Relaxed structures: Pm-3m YZn(100) on Pnma Pd3B(001)

10 cells of YZn(100) on 3 of Pd3B(001), with [012] along [010]; the film is strained by +3.4% and −4.2% in the plane and +0.6% along its normal. The learned potential PET-MAD placed the film on the substrate, for up to three pairs of terminations. DFT then relaxed up to 6 Å on each side of the interface, with the rest of the substrate held and the rest of the film rigid, and the same atoms of each slab alone.

The interface (30 B, 90 Pd, 40 Y and 40 Zn atoms), relaxed in r2SCAN+rVV10:
200
Lattice="0 7.6083 0 -16.421 0 0 0 0 38.4" pbc="T T F"
Pd -13.45 1.903 6.806
Pd -7.976 1.903 6.806
Pd -2.502 1.903 6.806
Pd -11.988 4.304 6.809
Pd -6.515 4.304 6.809
Pd -1.041 4.304 6.809
Pd -11.986 7.111 6.812
Pd -6.513 7.111 6.812
Pd -1.039 7.111 6.812
B -16.013 5.708 6.883
B -10.539 5.708 6.883
B -5.065 5.708 6.883
Pd -14.674 4.311 7.44
Pd -9.2 4.311 7.44
Pd -3.727 4.311 7.44
Pd -14.672 7.102 7.438
Pd -9.199 7.102 7.438
Pd -3.725 7.102 7.438
Pd -16.201 1.903 7.604
Pd -10.727 1.903 7.604
Pd -5.253 1.903 7.604
B -13.14 5.708 8.009
B -7.666 5.708 8.009
B -2.192 5.708 8.009
B -14.351 1.9 8.627
B -8.878 1.9 8.627
B -3.404 1.9 8.627
Pd -11.19 5.704 9.119
Pd -5.717 5.704 9.119
Pd -0.243 5.704 9.119
Pd -12.732 0.547 9.228
Pd -7.258 0.547 9.228
Pd -1.785 0.547 9.228
Pd -12.731 3.254 9.227
Pd -7.258 3.254 9.227
Pd -1.784 3.254 9.227
Pd -15.455 0.536 9.935
Pd -9.982 0.536 9.935
Pd -4.508 0.536 9.935
Pd -15.456 3.266 9.936
Pd -9.982 3.266 9.936
Pd -4.509 3.266 9.936
Pd -13.911 5.704 10.001
Pd -8.437 5.704 10.001
Pd -2.964 5.704 10.001
B -11.554 1.902 10.46
B -6.08 1.902 10.46
B -0.607 1.902 10.46
B -15.817 5.707 11.1
B -10.344 5.707 11.1
B -4.87 5.707 11.1
Pd -13.476 1.902 11.541
Pd -8.002 1.902 11.541
Pd -2.529 1.902 11.541
Pd -11.932 4.346 11.625
Pd -6.458 4.346 11.625
Pd -0.985 4.346 11.625
Pd -11.932 7.066 11.625
Pd -6.458 7.066 11.625
Pd -0.985 7.066 11.625
Pd -14.669 4.349 12.341
Pd -3.722 4.33 12.33
Pd -14.662 7.075 12.349
Pd -3.738 7.075 12.328
Pd -16.22 1.918 12.447
Pd -5.287 1.893 12.436
Pd -9.192 4.341 12.352
Pd -9.191 7.082 12.37
Pd -10.722 1.882 12.45
B -13.076 5.723 12.838
B -7.603 5.706 12.81
B -2.149 5.711 12.789
B -14.296 1.803 13.496
B -8.826 1.837 13.506
B -3.373 1.942 13.499
Pd -11.183 5.685 13.918
Pd -0.228 5.697 13.914
Pd -12.682 3.18 13.955
Pd -5.733 5.726 13.981
Pd -12.752 0.452 14.126
Pd -1.8 0.575 14.07
Pd -7.257 3.252 14.133
Pd -1.783 3.282 14.112
Pd -7.281 0.538 14.163
Pd -4.522 0.556 14.74
Pd -4.607 3.298 14.73
Pd -2.945 5.739 14.734
Pd -15.541 0.517 14.754
Pd -15.383 3.238 14.799
Pd -9.908 3.206 14.796
Pd -8.475 5.708 14.818
Pd -10.111 0.519 14.87
Pd -13.944 5.599 14.864
B -0.582 1.962 15.335
B -6.149 1.868 15.411
B -11.569 1.983 15.389
B -15.849 5.798 15.805
B -4.87 5.484 15.871
B -10.402 6.061 15.852
Pd -13.467 1.943 16.307
Pd -11.882 4.372 16.28
Pd -2.281 1.817 16.562
Pd -0.726 4.308 16.564
Pd -1.009 6.989 16.621
Pd -7.864 2.009 16.654
B -7.759 5.719 16.74
Pd -6.316 7.138 16.72
Pd -3.372 4.208 16.927
Pd -6.296 4.311 16.992
B -13.382 5.516 16.969
Pd -11.885 7.081 16.971
Pd -14.554 7.16 17.015
Pd -4.818 1.919 17.129
Pd -3.698 6.91 17.09
Pd -9.348 4.498 17.2
Pd -9.095 7.304 17.243
Pd -16.154 1.676 17.432
Pd -10.984 2.096 17.559
Pd -14.638 4.025 17.781
B -2.012 5.58 17.853
Y -13.788 1.595 19.086
Y -12.107 4.607 19.132
Y -15.899 6.236 19.099
Y -2.482 0.315 19.218
Y -1.046 3.307 19.178
Y -6.002 1.423 19.281
Y -8.952 2.913 19.344
Y -4.376 4.779 19.268
Y -7.578 6.044 19.386
Y -10.676 0.026 19.482
Zn -14.754 3.96 20.767
Zn -16.388 0.959 20.96
Zn -1.878 5.503 21.009
Zn -11.493 2.406 21.093
Zn -3.509 2.435 21.102
Zn -13.316 6.867 21.085
Zn -6.615 3.812 21.178
Zn -9.93 5.291 21.213
Zn -4.95 6.97 21.181
Zn -8.313 0.78 21.28
Y -2.522 0.143 22.824
Y -14.029 1.622 22.78
Y -0.901 3.172 22.765
Y -12.448 4.638 22.824
Y -15.734 6.177 22.75
Y -10.805 0.058 22.884
Y -5.838 1.6 22.908
Y -9.129 3.097 22.916
Y -4.178 4.67 22.899
Y -7.455 6.13 22.886
Zn -8.302 0.845 24.61
Zn -0.092 0.845 24.61
Zn -11.586 2.367 24.61
Zn -3.376 2.367 24.61
Zn -14.871 3.888 24.61
Zn -6.66 3.888 24.61
Zn -9.944 5.41 24.61
Zn -1.734 5.41 24.61
Zn -13.229 6.932 24.61
Zn -5.018 6.932 24.61
Y -10.765 0.084 26.398
Y -2.555 0.084 26.398
Y -14.049 1.606 26.398
Y -5.839 1.606 26.398
Y -9.123 3.128 26.398
Y -0.913 3.128 26.398
Y -12.407 4.649 26.398
Y -4.197 4.649 26.398
Y -15.692 6.171 26.398
Y -7.481 6.171 26.398
Zn -8.298 0.846 28.174
Zn -0.087 0.846 28.174
Zn -11.582 2.368 28.174
Zn -3.372 2.368 28.174
Zn -14.866 3.889 28.174
Zn -6.656 3.889 28.174
Zn -9.94 5.411 28.174
Zn -1.729 5.411 28.174
Zn -13.224 6.933 28.174
Zn -5.014 6.933 28.174
Y -10.768 0.079 29.974
Y -2.558 0.079 29.974
Y -14.053 1.601 29.974
Y -5.842 1.601 29.974
Y -9.126 3.122 29.974
Y -0.916 3.122 29.974
Y -12.41 4.644 29.974
Y -4.2 4.644 29.974
Y -15.695 6.166 29.974
Y -7.484 6.166 29.974
Zn -8.303 0.84 31.604
Zn -0.092 0.84 31.604
Zn -11.587 2.361 31.604
Zn -3.376 2.361 31.604
Zn -14.871 3.883 31.604
Zn -6.66 3.883 31.604
Zn -9.945 5.405 31.604
Zn -1.734 5.405 31.604
Zn -13.229 6.926 31.604
Zn -5.018 6.926 31.604

The strained slab of Pm-3m YZn(100) alone (40 Y and 40 Zn atoms), relaxed in r2SCAN+rVV10:
80
Lattice="0 7.6083 0 -16.421 0 0 0 0 25.6" pbc="T T F"
Y -10.795 0.095 6.71
Y -2.586 0.096 6.71
Y -14.079 1.617 6.71
Y -5.87 1.618 6.708
Y -9.154 3.139 6.71
Y -0.943 3.138 6.71
Y -12.438 4.661 6.71
Y -4.225 4.661 6.711
Y -15.722 6.183 6.707
Y -7.511 6.182 6.708
Zn -8.33 0.856 8.347
Zn -0.122 0.855 8.348
Zn -11.616 2.379 8.347
Zn -3.407 2.377 8.348
Zn -14.9 3.901 8.347
Zn -6.689 3.9 8.347
Zn -9.973 5.422 8.348
Zn -1.76 5.423 8.348
Zn -13.259 6.943 8.348
Zn -5.048 6.944 8.348
Y -10.796 0.096 10.173
Y -2.585 0.095 10.174
Y -14.08 1.619 10.174
Y -5.87 1.618 10.174
Y -9.153 3.138 10.174
Y -0.944 3.139 10.173
Y -12.436 4.66 10.173
Y -4.227 4.661 10.174
Y -15.72 6.183 10.174
Y -7.511 6.182 10.173
Zn -8.332 0.857 11.941
Zn -0.122 0.857 11.941
Zn -11.616 2.379 11.941
Zn -3.406 2.379 11.941
Zn -14.9 3.9 11.941
Zn -6.69 3.9 11.941
Zn -9.974 5.422 11.941
Zn -1.764 5.422 11.941
Zn -13.258 6.944 11.941
Zn -5.048 6.944 11.941
Y -10.795 0.096 13.729
Y -2.585 0.096 13.729
Y -14.079 1.618 13.729
Y -5.869 1.618 13.729
Y -9.153 3.139 13.729
Y -0.943 3.139 13.729
Y -12.437 4.661 13.729
Y -4.227 4.661 13.729
Y -15.722 6.183 13.729
Y -7.511 6.183 13.729
Zn -8.328 0.858 15.505
Zn -0.117 0.858 15.505
Zn -11.612 2.379 15.505
Zn -3.401 2.379 15.505
Zn -14.896 3.901 15.505
Zn -6.686 3.901 15.505
Zn -9.97 5.423 15.505
Zn -1.759 5.423 15.505
Zn -13.254 6.944 15.505
Zn -5.043 6.944 15.505
Y -10.798 0.091 17.305
Y -2.588 0.091 17.305
Y -14.082 1.612 17.305
Y -5.872 1.612 17.305
Y -9.156 3.134 17.305
Y -0.946 3.134 17.305
Y -12.44 4.656 17.305
Y -4.23 4.656 17.305
Y -15.725 6.177 17.305
Y -7.514 6.177 17.305
Zn -8.332 0.851 18.936
Zn -0.122 0.851 18.936
Zn -11.617 2.373 18.936
Zn -3.406 2.373 18.936
Zn -14.901 3.895 18.936
Zn -6.69 3.895 18.936
Zn -9.975 5.416 18.936
Zn -1.764 5.416 18.936
Zn -13.259 6.938 18.936
Zn -5.048 6.938 18.936

The interface (30 B, 90 Pd, 40 Y and 40 Zn atoms), relaxed in r2SCAN+rVV10:
200
Lattice="0 7.6083 0 -16.421 0 0 0 0 38.4" pbc="T T F"
Pd -13.45 1.903 7.164
Pd -7.976 1.903 7.164
Pd -2.502 1.903 7.164
Pd -11.988 4.304 7.167
Pd -6.515 4.304 7.167
Pd -1.041 4.304 7.167
B -16.013 5.708 7.24
B -10.539 5.708 7.24
B -5.065 5.708 7.24
Pd -11.986 7.111 7.17
Pd -6.513 7.111 7.17
Pd -1.039 7.111 7.17
Pd -14.674 4.311 7.798
Pd -9.2 4.311 7.798
Pd -3.727 4.311 7.798
Pd -14.672 7.102 7.795
Pd -9.199 7.102 7.795
Pd -3.725 7.102 7.795
Pd -16.201 1.903 7.961
Pd -10.727 1.903 7.961
Pd -5.253 1.903 7.961
B -13.14 5.708 8.367
B -7.666 5.708 8.367
B -2.192 5.708 8.367
B -14.351 1.9 8.984
B -8.878 1.9 8.984
B -3.404 1.9 8.984
Pd -11.19 5.704 9.477
Pd -5.717 5.704 9.477
Pd -0.243 5.704 9.477
Pd -12.732 0.547 9.586
Pd -7.258 0.547 9.586
Pd -1.785 0.547 9.586
Pd -12.731 3.254 9.585
Pd -7.258 3.254 9.585
Pd -1.784 3.254 9.585
Pd -15.455 0.536 10.293
Pd -9.982 0.536 10.293
Pd -4.508 0.536 10.293
Pd -15.456 3.266 10.293
Pd -9.982 3.266 10.293
Pd -4.509 3.266 10.293
Pd -13.911 5.704 10.359
Pd -8.437 5.704 10.359
Pd -2.964 5.704 10.359
B -11.554 1.902 10.818
B -6.08 1.902 10.818
B -0.607 1.902 10.818
B -15.817 5.707 11.457
B -10.344 5.707 11.457
B -4.87 5.707 11.457
Pd -13.476 1.902 11.898
Pd -8.002 1.902 11.898
Pd -2.529 1.902 11.898
Pd -11.932 4.346 11.983
Pd -6.458 4.346 11.983
Pd -0.985 4.346 11.983
Pd -11.932 7.066 11.983
Pd -6.458 7.066 11.983
Pd -0.985 7.066 11.983
Pd -14.675 4.346 12.73
Pd -3.716 4.329 12.718
Pd -9.188 4.353 12.703
Pd -14.677 7.066 12.741
Pd -9.197 7.065 12.704
Pd -3.722 7.075 12.703
Pd -16.2 1.914 12.844
Pd -10.738 1.906 12.796
Pd -5.248 1.894 12.821
B -7.621 5.714 13.243
B -2.127 5.705 13.179
B -13.095 5.699 13.267
B -14.315 1.879 13.887
B -8.807 1.928 13.881
B -3.316 1.957 13.872
Pd -5.714 5.713 14.239
Pd -11.191 5.713 14.291
Pd -0.229 5.71 14.273
Pd -12.723 0.516 14.384
Pd -7.234 0.538 14.37
Pd -1.761 0.588 14.364
Pd -12.761 3.266 14.41
Pd -7.202 3.32 14.382
Pd -1.732 3.314 14.486
Pd -10.006 0.525 15.106
Pd -10.017 3.295 15.092
Pd -15.435 0.557 15.248
Pd -4.528 0.558 15.249
Pd -4.481 3.228 15.171
Pd -3.064 5.699 15.165
Pd -15.473 3.276 15.288
Pd -8.418 5.721 15.308
Pd -13.955 5.711 15.373
B -11.558 1.897 15.631
B -6.133 1.926 15.69
B -0.588 1.891 15.808
B -4.944 6.194 16.099
B -15.896 5.32 16.164
B -10.331 5.653 16.192
Pd -8.101 1.977 16.505
Pd -13.356 1.795 16.716
Pd -2.461 1.824 16.714
Pd -1.055 6.922 16.659
Pd -6.186 4.611 16.788
Pd -11.84 4.312 16.861
Pd -11.893 7.06 16.879
Pd -6.523 7.289 16.98
B -2.36 5.435 17.055
Pd -0.819 4.077 17.26
B -13.334 5.735 17.461
B -7.742 5.701 17.517
Pd -10.654 1.849 17.646
Pd -9.226 7.134 17.643
Pd -9.219 4.271 17.686
Pd -3.749 6.966 17.732
Pd -14.345 3.96 17.803
Pd -3.67 4.087 17.772
Pd -5.834 2.164 17.896
Pd -15.229 6.507 17.912
Pd -15.911 1.64 18.021
Zn -13.466 0.34 18.77
Zn -1.598 0.605 18.769
Zn -8.405 1.596 18.948
Zn -10.911 5.718 18.895
Zn -3.748 1.914 18.995
Zn -12.322 2.961 19.021
Zn -7.187 3.974 19.07
Zn -1.99 5.689 19.232
Zn -5.618 7.548 19.268
Zn -15.986 4.535 19.431
Y -4.699 4.867 20.283
Y -8.147 6.538 20.355
Y -11.125 0.601 20.456
Y -1.605 3.06 20.502
Y -13.231 5.349 20.516
Y -14.575 2.209 20.641
Y -9.783 3.602 20.674
Y -16.199 7.001 20.707
Y -6.327 2.037 21.001
Y -3.248 0.183 21.114
Zn -2.132 5.45 22.224
Zn -15.756 4.379 22.273
Zn -5.874 7.051 22.302
Zn -8.882 1.204 22.414
Zn -12.188 2.823 22.381
Zn -7.148 4.501 22.392
Zn -10.544 5.94 22.407
Zn -3.855 2.897 22.504
Zn -13.658 7.542 22.453
Zn -0.616 1.374 22.637
Y -11.339 0.544 24.235
Y -3.129 0.544 24.235
Y -14.624 2.065 24.235
Y -6.413 2.065 24.235
Y -9.697 3.587 24.235
Y -1.487 3.587 24.235
Y -12.982 5.109 24.235
Y -4.771 5.109 24.235
Y -16.266 6.63 24.235
Y -8.055 6.63 24.235
Zn -8.876 1.305 26.022
Zn -0.666 1.305 26.022
Zn -12.16 2.826 26.022
Zn -3.95 2.826 26.022
Zn -15.445 4.348 26.022
Zn -7.234 4.348 26.022
Zn -10.518 5.87 26.022
Zn -2.308 5.87 26.022
Zn -13.802 7.391 26.022
Zn -5.592 7.391 26.022
Y -11.338 0.542 27.79
Y -3.128 0.542 27.79
Y -14.622 2.064 27.79
Y -6.412 2.064 27.79
Y -9.696 3.586 27.79
Y -1.486 3.586 27.79
Y -12.98 5.107 27.79
Y -4.77 5.107 27.79
Y -16.265 6.629 27.79
Y -8.054 6.629 27.79
Zn -8.877 1.303 29.634
Zn -0.666 1.303 29.634
Zn -12.161 2.825 29.634
Zn -3.951 2.825 29.634
Zn -15.445 4.346 29.634
Zn -7.235 4.346 29.634
Zn -10.519 5.868 29.634
Zn -2.308 5.868 29.634
Zn -13.803 7.389 29.634
Zn -5.593 7.389 29.634
Y -11.344 0.537 31.287
Y -3.134 0.537 31.287
Y -14.628 2.058 31.287
Y -6.418 2.058 31.287
Y -9.702 3.58 31.287
Y -1.492 3.58 31.287
Y -12.986 5.102 31.287
Y -4.776 5.102 31.287
Y -16.27 6.623 31.287
Y -8.06 6.623 31.287

The strained slab of Pm-3m YZn(100) alone (40 Y and 40 Zn atoms), relaxed in r2SCAN+rVV10:
80
Lattice="0 7.6083 0 -16.421 0 0 0 0 25.6" pbc="T T F"
Zn -13.637 0.06 6.576
Zn -9.035 1.026 6.579
Zn -0.526 1.584 6.577
Zn -12.307 2.548 6.576
Zn -3.795 3.105 6.579
Zn -15.618 4.072 6.577
Zn -7.077 4.625 6.575
Zn -2.451 5.59 6.579
Zn -10.378 6.15 6.58
Zn -5.756 7.115 6.575
Y -3.132 0.542 8.08
Y -6.416 2.066 8.08
Y -9.7 3.589 8.08
Y -12.985 5.107 8.079
Y -16.267 6.634 8.081
Y -11.343 0.545 8.427
Y -14.626 2.066 8.42
Y -1.489 3.587 8.428
Y -4.775 5.11 8.423
Y -8.056 6.63 8.424
Zn -0.761 1.165 10.07
Zn -8.784 1.446 10.07
Zn -4.047 2.686 10.07
Zn -12.07 2.967 10.07
Zn -7.329 4.209 10.07
Zn -15.354 4.488 10.07
Zn -10.616 5.729 10.07
Zn -2.216 6.011 10.07
Zn -13.898 7.252 10.07
Zn -5.502 7.531 10.07
Y -11.342 0.545 11.884
Y -3.131 0.545 11.884
Y -14.626 2.066 11.884
Y -6.415 2.066 11.884
Y -9.7 3.588 11.884
Y -1.489 3.588 11.884
Y -12.984 5.11 11.884
Y -4.773 5.11 11.884
Y -16.268 6.631 11.884
Y -8.057 6.631 11.884
Zn -8.878 1.305 13.672
Zn -0.668 1.305 13.672
Zn -12.163 2.827 13.672
Zn -3.952 2.827 13.672
Zn -15.447 4.349 13.672
Zn -7.236 4.349 13.672
Zn -10.521 5.87 13.672
Zn -2.31 5.87 13.672
Zn -13.805 7.392 13.672
Zn -5.594 7.392 13.672
Y -11.34 0.543 15.439
Y -3.13 0.543 15.439
Y -14.625 2.065 15.439
Y -6.414 2.065 15.439
Y -9.698 3.587 15.439
Y -1.488 3.587 15.439
Y -12.982 5.108 15.439
Y -4.772 5.108 15.439
Y -16.267 6.63 15.439
Y -8.056 6.63 15.439
Zn -8.879 1.304 17.283
Zn -0.669 1.304 17.283
Zn -12.163 2.825 17.283
Zn -3.953 2.825 17.283
Zn -15.447 4.347 17.283
Zn -7.237 4.347 17.283
Zn -10.521 5.869 17.283
Zn -2.311 5.869 17.283
Zn -13.805 7.39 17.283
Zn -5.595 7.39 17.283
Y -11.346 0.538 18.936
Y -3.136 0.538 18.936
Y -14.63 2.059 18.936
Y -6.42 2.059 18.936
Y -9.704 3.581 18.936
Y -1.494 3.581 18.936
Y -12.988 5.103 18.936
Y -4.778 5.103 18.936
Y -16.273 6.624 18.936
Y -8.062 6.624 18.936
